Relaxed structures from a DFT study of the reaction HfCl4 → HfCl3* + Cl* (dissociative adsorption) on bare Cu(111)

They can include metastable forms and reference structures, such as a clean host or a free molecule. Learned potentials proposed many of the starting structures, and made any amorphous part.

A slab (Cu64), relaxed in r2SCAN+rVV10 with the first 32 atoms held:
64
Lattice="10.07 0 0 -5.035 8.7209 0 0 0 22.5" pbc="T T F"
Cu 0 1.454 6
Cu 2.518 1.454 6
Cu 5.035 1.454 6
Cu 7.553 1.454 6
Cu -1.259 3.634 6
Cu 1.259 3.634 6
Cu 3.776 3.634 6
Cu 6.294 3.634 6
Cu -2.517 5.814 6
Cu 0 5.814 6
Cu 2.517 5.814 6
Cu 5.035 5.814 6
Cu -3.776 7.994 6
Cu -1.259 7.994 6
Cu 1.259 7.994 6
Cu 3.776 7.994 6
Cu 1.259 0.727 8.056
Cu 3.776 0.727 8.056
Cu 6.294 0.727 8.056
Cu 8.811 0.727 8.056
Cu 0 2.907 8.056
Cu 2.517 2.907 8.056
Cu 5.035 2.907 8.056
Cu 7.552 2.907 8.056
Cu -1.259 5.087 8.056
Cu 1.259 5.087 8.056
Cu 3.776 5.087 8.056
Cu 6.294 5.087 8.056
Cu -2.518 7.267 8.056
Cu 0 7.267 8.056
Cu 2.518 7.267 8.056
Cu 5.035 7.267 8.056
Cu 2.51 0.004 10.1
Cu 5.027 0.004 10.1
Cu 7.545 0.004 10.101
Cu 10.061 0.005 10.1
Cu 1.251 2.185 10.1
Cu 3.768 2.185 10.1
Cu 6.285 2.185 10.101
Cu 8.803 2.184 10.101
Cu -0.007 4.364 10.101
Cu 2.509 4.365 10.1
Cu 5.027 4.366 10.1
Cu 7.544 4.366 10.101
Cu -1.267 6.546 10.1
Cu 1.252 6.545 10.101
Cu 3.768 6.545 10.1
Cu 6.286 6.545 10.099
Cu -0.01 1.459 12.137
Cu 2.508 1.458 12.137
Cu 5.026 1.458 12.135
Cu 7.543 1.458 12.139
Cu -1.268 3.639 12.139
Cu 1.25 3.639 12.138
Cu 3.767 3.639 12.137
Cu 6.284 3.639 12.137
Cu -2.527 5.82 12.136
Cu -0.009 5.819 12.138
Cu 2.509 5.82 12.136
Cu 5.026 5.819 12.134
Cu -3.786 7.999 12.137
Cu -1.268 7.999 12.135
Cu 1.25 7.999 12.137
Cu 3.766 7.999 12.136

A slab (Cl4Cu64Hf), relaxed in r2SCAN+rVV10 with the first 32 atoms held:
69
Lattice="10.07 0 0 -5.035 8.7209 0 0 0 22.5" pbc="T T F"
Cu 0 1.454 6
Cu 2.518 1.454 6
Cu 5.035 1.454 6
Cu 7.553 1.454 6
Cu -1.259 3.634 6
Cu 1.259 3.634 6
Cu 3.776 3.634 6
Cu 6.294 3.634 6
Cu -2.517 5.814 6
Cu 0 5.814 6
Cu 2.517 5.814 6
Cu 5.035 5.814 6
Cu -3.776 7.994 6
Cu -1.259 7.994 6
Cu 1.259 7.994 6
Cu 3.776 7.994 6
Cu 1.259 0.727 8.056
Cu 3.776 0.727 8.056
Cu 6.294 0.727 8.056
Cu 8.811 0.727 8.056
Cu 0 2.907 8.056
Cu 2.517 2.907 8.056
Cu 5.035 2.907 8.056
Cu 7.552 2.907 8.056
Cu -1.259 5.087 8.056
Cu 1.259 5.087 8.056
Cu 3.776 5.087 8.056
Cu 6.294 5.087 8.056
Cu -2.518 7.267 8.056
Cu 0 7.267 8.056
Cu 2.518 7.267 8.056
Cu 5.035 7.267 8.056
Cu 2.509 0.005 10.097
Cu 5.036 0.007 10.104
Cu 10.057 0.014 10.117
Cu -1.243 2.198 10.109
Cu 1.237 2.178 10.125
Cu 3.772 2.186 10.101
Cu 6.27 2.202 10.071
Cu 7.54 4.349 10.146
Cu -0.015 4.367 10.111
Cu 2.509 4.368 10.09
Cu 5.037 4.358 10.118
Cu -1.266 6.541 10.096
Cu 3.77 6.548 10.098
Cu 6.285 6.544 10.093
Cu 1.252 6.551 10.101
Cu 2.512 8.708 10.056
Cu 7.522 1.429 11.998
Cu 5.021 1.441 12.14
Cu 2.522 1.454 12.12
Cu 3.742 3.643 12.121
Cu 1.269 3.651 12.123
Cu -2.528 5.844 12.122
Cu 2.506 5.823 12.134
Cu 5.02 5.834 12.115
Cu 0.004 5.853 12.118
Cu -3.766 7.983 12.121
Cu -1.262 8.002 12.137
Cu 3.744 7.985 12.138
Cu -0.004 1.441 12.226
Cu 6.263 3.628 12.227
Cu -1.251 3.658 12.208
Cu 1.257 8.014 12.171
Hf 7.787 1.907 14.45
Cl -0.069 0.799 14.575
Cl 5.783 3.348 14.594
Cl -1.021 3.991 14.662
Cl 6.81 0.27 15.792

A slab (Cl4Cu64Hf), relaxed in r2SCAN+rVV10 with the first 32 atoms held:
69
Lattice="10.07 0 0 -5.035 8.7209 0 0 0 22.5" pbc="T T F"
Cu 0 1.454 6
Cu 2.518 1.454 6
Cu 5.035 1.454 6
Cu 7.553 1.454 6
Cu -1.259 3.634 6
Cu 1.259 3.634 6
Cu 3.776 3.634 6
Cu 6.294 3.634 6
Cu -2.517 5.814 6
Cu 0 5.814 6
Cu 2.517 5.814 6
Cu 5.035 5.814 6
Cu -3.776 7.994 6
Cu -1.259 7.994 6
Cu 1.259 7.994 6
Cu 3.776 7.994 6
Cu 1.259 0.727 8.056
Cu 3.776 0.727 8.056
Cu 6.294 0.727 8.056
Cu 8.811 0.727 8.056
Cu 0 2.907 8.056
Cu 2.517 2.907 8.056
Cu 5.035 2.907 8.056
Cu 7.552 2.907 8.056
Cu -1.259 5.087 8.056
Cu 1.259 5.087 8.056
Cu 3.776 5.087 8.056
Cu 6.294 5.087 8.056
Cu -2.518 7.267 8.056
Cu 0 7.267 8.056
Cu 2.518 7.267 8.056
Cu 5.035 7.267 8.056
Cu 2.512 0.005 10.093
Cu 5.04 0.016 10.145
Cu 10.052 0.004 10.116
Cu -1.25 2.19 10.057
Cu 1.25 2.181 10.098
Cu 3.781 2.178 10.117
Cu 6.265 2.189 10.074
Cu -0.011 4.359 10.1
Cu 2.508 4.363 10.09
Cu 5.029 4.36 10.102
Cu 7.549 4.355 10.103
Cu -1.262 6.545 10.095
Cu 1.247 6.55 10.111
Cu 6.286 6.544 10.097
Cu 3.768 6.56 10.125
Cu 2.511 8.699 10.112
Cu 7.56 1.493 12.006
Cu -0.009 1.485 12.14
Cu 2.492 1.455 12.114
Cu 1.244 3.638 12.136
Cu 3.751 3.658 12.121
Cu 6.299 3.652 12.141
Cu -2.525 5.811 12.138
Cu -0.031 5.791 12.116
Cu 2.507 5.794 12.122
Cu 5.037 5.807 12.12
Cu -3.762 7.989 12.12
Cu -1.29 7.986 12.122
Cu 5.023 1.481 12.224
Cu -1.277 3.624 12.169
Cu 1.241 7.975 12.208
Cu 3.784 8.001 12.221
Hf 7.269 1.014 14.461
Cl 5.02 2.039 14.588
Cl 4.314 8.385 14.565
Cl 1.069 7.606 14.673
Cl 8.162 2.623 15.891

A slab (Cl4Cu64Hf), relaxed in r2SCAN+rVV10 with the first 32 atoms held:
69
Lattice="10.07 0 0 -5.035 8.7209 0 0 0 22.5" pbc="T T F"
Cu 0 1.454 6
Cu 2.518 1.454 6
Cu 5.035 1.454 6
Cu 7.553 1.454 6
Cu -1.259 3.634 6
Cu 1.259 3.634 6
Cu 3.776 3.634 6
Cu 6.294 3.634 6
Cu -2.517 5.814 6
Cu 0 5.814 6
Cu 2.517 5.814 6
Cu 5.035 5.814 6
Cu -3.776 7.994 6
Cu -1.259 7.994 6
Cu 1.259 7.994 6
Cu 3.776 7.994 6
Cu 1.259 0.727 8.056
Cu 3.776 0.727 8.056
Cu 6.294 0.727 8.056
Cu 8.811 0.727 8.056
Cu 0 2.907 8.056
Cu 2.517 2.907 8.056
Cu 5.035 2.907 8.056
Cu 7.552 2.907 8.056
Cu -1.259 5.087 8.056
Cu 1.259 5.087 8.056
Cu 3.776 5.087 8.056
Cu 6.294 5.087 8.056
Cu -2.518 7.267 8.056
Cu 0 7.267 8.056
Cu 2.518 7.267 8.056
Cu 5.035 7.267 8.056
Cu 5.025 0.004 10.119
Cu 7.545 0.005 10.093
Cu 10.061 0.006 10.094
Cu 1.249 2.185 10.095
Cu 3.777 2.184 10.107
Cu 6.287 2.188 10.108
Cu 8.801 2.186 10.1
Cu -0.011 4.365 10.099
Cu 2.509 4.366 10.093
Cu 5.029 4.358 10.104
Cu 7.546 4.361 10.09
Cu -3.78 6.547 10.1
Cu -1.268 6.542 10.106
Cu 1.25 6.542 10.094
Cu 3.776 6.541 10.103
Cu -2.521 8.717 10.109
Cu 7.572 1.436 12.125
Cu -0.006 1.461 12.137
Cu 2.496 1.466 12.125
Cu 5.018 1.451 12.15
Cu -1.261 3.636 12.147
Cu 1.25 3.635 12.137
Cu 3.744 3.652 12.116
Cu -2.539 5.791 12.142
Cu 0.023 5.804 12.126
Cu 2.516 5.817 12.136
Cu -3.809 8.01 12.117
Cu 1.268 7.988 12.117
Cu 3.772 7.993 12.137
Cu 6.302 3.661 12.158
Cu 5.026 5.821 12.165
Cu -1.266 8.006 12.157
Cl 5.866 2.524 14.419
Cl -1.735 6.814 14.421
Hf 7.098 4.67 14.645
Cl -1.239 3.667 15.815
Cl 5.375 5.659 15.839

A slab (Cl4Cu64Hf), relaxed in r2SCAN+rVV10 with the first 32 atoms held:
69
Lattice="10.07 0 0 -5.035 8.7209 0 0 0 22.5" pbc="T T F"
Cu 0 1.454 6
Cu 2.518 1.454 6
Cu 5.035 1.454 6
Cu 7.552 1.454 6
Cu -1.259 3.634 6
Cu 1.259 3.634 6
Cu 3.776 3.634 6
Cu 6.294 3.634 6
Cu -2.518 5.814 6
Cu 0 5.814 6
Cu 2.518 5.814 6
Cu 5.035 5.814 6
Cu -3.776 7.994 6
Cu -1.259 7.994 6
Cu 1.259 7.994 6
Cu 3.776 7.994 6
Cu 1.259 0.727 8.056
Cu 3.776 0.727 8.056
Cu 6.294 0.727 8.056
Cu 8.811 0.727 8.056
Cu 0 2.907 8.056
Cu 2.518 2.907 8.056
Cu 5.035 2.907 8.056
Cu 7.552 2.907 8.056
Cu -1.259 5.087 8.056
Cu 1.259 5.087 8.056
Cu 3.776 5.087 8.056
Cu 6.294 5.087 8.056
Cu -2.518 7.267 8.056
Cu 0 7.267 8.056
Cu 2.518 7.267 8.056
Cu 5.035 7.267 8.056
Cu 2.513 0.014 10.113
Cu 5.024 0.012 10.111
Cu 7.547 0.005 10.096
Cu 10.063 0.004 10.094
Cu 1.267 2.178 10.121
Cu 3.771 2.167 10.084
Cu 6.271 2.182 10.129
Cu 8.807 2.185 10.098
Cu -0.007 4.357 10.102
Cu 2.494 4.385 10.08
Cu 5.043 4.371 10.063
Cu 7.545 4.359 10.103
Cu -1.265 6.544 10.092
Cu 1.263 6.535 10.126
Cu 3.76 6.535 10.127
Cu 6.288 6.543 10.098
Cu 3.776 3.672 12.005
Cu -0.016 1.459 12.139
Cu 7.55 1.467 12.138
Cu -1.273 3.636 12.131
Cu -2.525 5.813 12.14
Cu -0.025 5.809 12.126
Cu 5.051 5.811 12.138
Cu -3.796 7.99 12.119
Cu -1.268 7.962 12.115
Cu 1.256 8.008 12.11
Cu 3.776 8.023 12.122
Cu 2.497 1.465 12.197
Cu 5.041 1.467 12.201
Cu 1.255 3.638 12.15
Cu 6.274 3.651 12.159
Cu 2.507 5.82 12.253
Cl 3.753 1.205 14.335
Hf 3.281 3.717 14.533
Cl 2.787 6.114 14.629
Cl 1.196 3.168 15.437
Cl 5.22 3.93 15.801

A slab (Cl4Cu64Hf), relaxed in r2SCAN+rVV10 with the first 32 atoms held:
69
Lattice="10.07 0 0 -5.035 8.7209 0 0 0 22.5" pbc="T T F"
Cu 0 1.454 6
Cu 2.518 1.454 6
Cu 5.035 1.454 6
Cu 7.553 1.454 6
Cu -1.259 3.634 6
Cu 1.259 3.634 6
Cu 3.776 3.634 6
Cu 6.294 3.634 6
Cu -2.517 5.814 6
Cu 0 5.814 6
Cu 2.517 5.814 6
Cu 5.035 5.814 6
Cu -3.776 7.994 6
Cu -1.259 7.994 6
Cu 1.259 7.994 6
Cu 3.776 7.994 6
Cu 1.259 0.727 8.056
Cu 3.776 0.727 8.056
Cu 6.294 0.727 8.056
Cu 8.811 0.727 8.056
Cu 0 2.907 8.056
Cu 2.517 2.907 8.056
Cu 5.035 2.907 8.056
Cu 7.552 2.907 8.056
Cu -1.259 5.087 8.056
Cu 1.259 5.087 8.056
Cu 3.776 5.087 8.056
Cu 6.294 5.087 8.056
Cu -2.518 7.267 8.056
Cu 0 7.267 8.056
Cu 2.518 7.267 8.056
Cu 5.035 7.267 8.056
Cu 2.513 0.003 10.096
Cu 5.029 0.022 10.123
Cu 7.545 0.008 10.111
Cu 10.064 0.005 10.102
Cu 1.249 2.197 10.11
Cu 3.776 2.188 10.116
Cu 6.287 2.187 10.132
Cu 8.8 2.169 10.06
Cu 0.01 4.373 10.057
Cu 2.517 4.353 10.14
Cu 5.029 4.355 10.119
Cu 7.516 4.364 10.087
Cu -3.774 6.54 10.111
Cu -1.267 6.535 10.098
Cu 1.247 6.545 10.09
Cu 3.768 6.542 10.093
Cu -1.259 3.642 12.004
Cu 2.478 1.437 12.11
Cu -0.013 1.465 12.144
Cu -0.01 5.811 12.136
Cu 2.5 5.843 12.129
Cu 5.026 5.853 12.114
Cu -3.783 7.998 12.135
Cu -1.274 7.982 12.127
Cu 1.254 7.986 12.131
Cu 3.773 7.996 12.138
Cu 5.027 1.403 12.191
Cu 7.588 1.451 12.167
Cu 1.214 3.643 12.207
Cu 3.722 3.67 12.173
Cu 6.346 3.661 12.209
Cu -2.509 5.816 12.18
Cl 4.953 2.914 13.998
Hf -1.01 3.587 14.484
Cl 1.222 3.753 15.138
Cl 8.203 1.589 15.302
Cl -2.191 5.38 15.369

A slab (Cl4Cu64Hf), relaxed in r2SCAN+rVV10 with the first 32 atoms held:
69
Lattice="10.07 0 0 -5.035 8.7209 0 0 0 22.5" pbc="T T F"
Cu 0 1.454 6
Cu 2.518 1.454 6
Cu 5.035 1.454 6
Cu 7.553 1.454 6
Cu -1.259 3.634 6
Cu 1.259 3.634 6
Cu 3.776 3.634 6
Cu 6.294 3.634 6
Cu -2.517 5.814 6
Cu 0 5.814 6
Cu 2.517 5.814 6
Cu 5.035 5.814 6
Cu -3.776 7.994 6
Cu -1.259 7.994 6
Cu 1.259 7.994 6
Cu 3.776 7.994 6
Cu 1.259 0.727 8.056
Cu 3.776 0.727 8.056
Cu 6.294 0.727 8.056
Cu 8.811 0.727 8.056
Cu 0 2.907 8.056
Cu 2.517 2.907 8.056
Cu 5.035 2.907 8.056
Cu 7.552 2.907 8.056
Cu -1.259 5.087 8.056
Cu 1.259 5.087 8.056
Cu 3.776 5.087 8.056
Cu 6.294 5.087 8.056
Cu -2.518 7.267 8.056
Cu 0 7.267 8.056
Cu 2.518 7.267 8.056
Cu 5.035 7.267 8.056
Cu -0.013 4.373 10.041
Cu 2.514 0 10.099
Cu 5.03 0.019 10.123
Cu 7.542 0 10.099
Cu 10.062 0.013 10.12
Cu -1.258 2.182 10.104
Cu 1.249 2.175 10.082
Cu 3.777 2.187 10.116
Cu 6.284 2.185 10.114
Cu 2.535 4.36 10.103
Cu 5.029 4.356 10.119
Cu 7.533 4.355 10.12
Cu -1.259 6.536 10.096
Cu 1.25 6.534 10.097
Cu 3.762 6.541 10.105
Cu 6.29 6.54 10.097
Cu 2.477 1.448 12.111
Cu 7.577 1.441 12.116
Cu -1.241 3.647 12.123
Cu 1.23 3.654 12.053
Cu -2.518 5.834 12.138
Cu 5.023 5.853 12.114
Cu -3.785 7.996 12.132
Cu -1.272 7.981 12.126
Cu 1.254 7.975 12.134
Cu 3.762 7.995 12.142
Cu 5.028 1.399 12.186
Cu -0.006 1.475 12.219
Cu 3.709 3.662 12.194
Cu 6.332 3.663 12.178
Cu -0.008 5.799 12.156
Cu 2.49 5.823 12.169
Cl 5.047 2.901 13.987
Hf 0.329 3.75 14.497
Cl 0.453 1.519 15.166
Cl -1.641 4.607 15.375
Cl 2.064 4.919 15.496

A slab (Cl4Cu64Hf), relaxed in r2SCAN+rVV10 with the first 32 atoms held:
69
Lattice="10.07 0 0 -5.035 8.7209 0 0 0 22.5" pbc="T T F"
Cu 0 1.454 6
Cu 2.518 1.454 6
Cu 5.035 1.454 6
Cu 7.552 1.454 6
Cu -1.259 3.634 6
Cu 1.259 3.634 6
Cu 3.776 3.634 6
Cu 6.294 3.634 6
Cu -2.518 5.814 6
Cu 0 5.814 6
Cu 2.518 5.814 6
Cu 5.035 5.814 6
Cu -3.776 7.994 6
Cu -1.259 7.994 6
Cu 1.259 7.994 6
Cu 3.776 7.994 6
Cu 1.259 0.727 8.056
Cu 3.776 0.727 8.056
Cu 6.294 0.727 8.056
Cu 8.811 0.727 8.056
Cu 0 2.907 8.056
Cu 2.518 2.907 8.056
Cu 5.035 2.907 8.056
Cu 7.552 2.907 8.056
Cu -1.259 5.087 8.056
Cu 1.259 5.087 8.056
Cu 3.776 5.087 8.056
Cu 6.294 5.087 8.056
Cu -2.518 7.267 8.056
Cu 0 7.267 8.056
Cu 2.518 7.267 8.056
Cu 5.035 7.267 8.056
Cu 2.51 0.003 10.099
Cu 7.541 0.015 10.137
Cu 10.06 0.004 10.098
Cu 1.252 2.195 10.114
Cu 3.771 2.186 10.099
Cu 6.293 2.188 10.117
Cu 8.798 2.187 10.117
Cu 2.507 4.349 10.053
Cu -0.013 4.353 10.138
Cu 5.04 4.364 10.138
Cu 7.546 4.356 10.117
Cu -1.263 6.541 10.099
Cu 3.784 6.548 10.054
Cu 6.277 6.54 10.115
Cu 1.243 6.554 10.054
Cu 0.002 8.718 10.115
Cu 2.509 5.817 11.987
Cu 0.02 1.439 12.116
Cu 4.997 1.441 12.113
Cu 2.511 1.454 12.141
Cu 3.742 3.645 12.138
Cu 0.01 5.837 12.137
Cu -2.525 5.853 12.111
Cu -3.784 8.002 12.142
Cu -1.27 7.998 12.141
Cu 3.774 7.973 12.14
Cu 7.546 1.407 12.187
Cu -1.224 3.666 12.187
Cu 1.277 3.654 12.199
Cu 6.239 3.663 12.185
Cu 4.996 5.833 12.2
Cu 1.253 7.967 12.195
Cl 7.54 2.915 13.999
Hf 2.521 5.84 14.469
Cl 1.357 3.976 15.238
Cl 4.714 5.75 15.243
Cl 1.5 7.77 15.271
